Relaxed crystal structures

N3Cl (Cmc21), relaxed in HSE06+D3:
{"group": "Cmc2_1", "cell": {"a": 5.706, "b": 11.659, "c": 4.358}, "sites": [["N", "4a", 0, 0.0961, 0], ["N", "4a", 0, 0.1818, 0.1156], ["N", "4a", 0, 0.2695, 0.2765], ["Cl", "4a", 0, 0.3903, 0.046]]}

CNCl (Pmmn), relaxed in HSE06+D3:
{"group": "Pmmn", "origin": 1, "cell": {"a": 5.56, "b": 3.903, "c": 5.66}, "sites": [["Cl", "2a", 0, 0, 0.1491], ["C", "2a", 0, 0, 0.4339], ["N", "2a", 0, 0, 0.6374]]}

N3S3Cl3 (P21/m), relaxed in HSE06+D3:
{"group": "P2_1/m", "cell": {"a": 5.503, "b": 11.102, "c": 6.102, "beta": 99.34}, "sites": [["S", "2e", 0.6183, 0.25, 0.1744], ["S", "4f", 0.4558, 0.1225, 0.7782], ["N", "2e", 0.3851, 0.25, 0.6679], ["N", "4f", 0.5242, 0.1309, 0.0409], ["Cl", "2e", -0.0026, 0.25, 0.1761], ["Cl", "4f", 0.7963, 0.0795, 0.6715]]}

N3Cl (Pbcm), relaxed in HSE06+D3:
{"group": "Pbcm", "cell": {"a": 6.689, "b": 7.63, "c": 6.438}, "sites": [["N", "4d", 0.1869, 0.9112, 0.25], ["N", "4d", 0.3683, 0.9363, 0.25], ["N", "4d", 0.5364, 0.9416, 0.25], ["Cl", "4d", 0.0556, 0.1052, 0.25]]}

C2N4Cl2 (P21/c), relaxed in HSE06+D3:
{"group": "P2_1/c", "cell": {"a": 4.793, "b": 5.293, "c": 13.934, "beta": 133.02}, "sites": [["Cl", "4e", 0.144, 0.3008, 0.8593], ["C", "4e", 0.0585, 0.1294, 0.9397], ["N", "4e", 0.8624, 0.9165, 0.8829], ["N", "4e", 0.1981, 0.218, 0.0545]]}

CNCl (R-3m), relaxed in HSE06+D3:
{"group": "R-3m", "cell": {"a": 6.115, "c": 11.334}, "sites": [["C", "6c", 0, 0, 0.0607], ["N", "6c", 0, 0, 0.162], ["Cl", "6c", 0, 0, 0.4124]]}
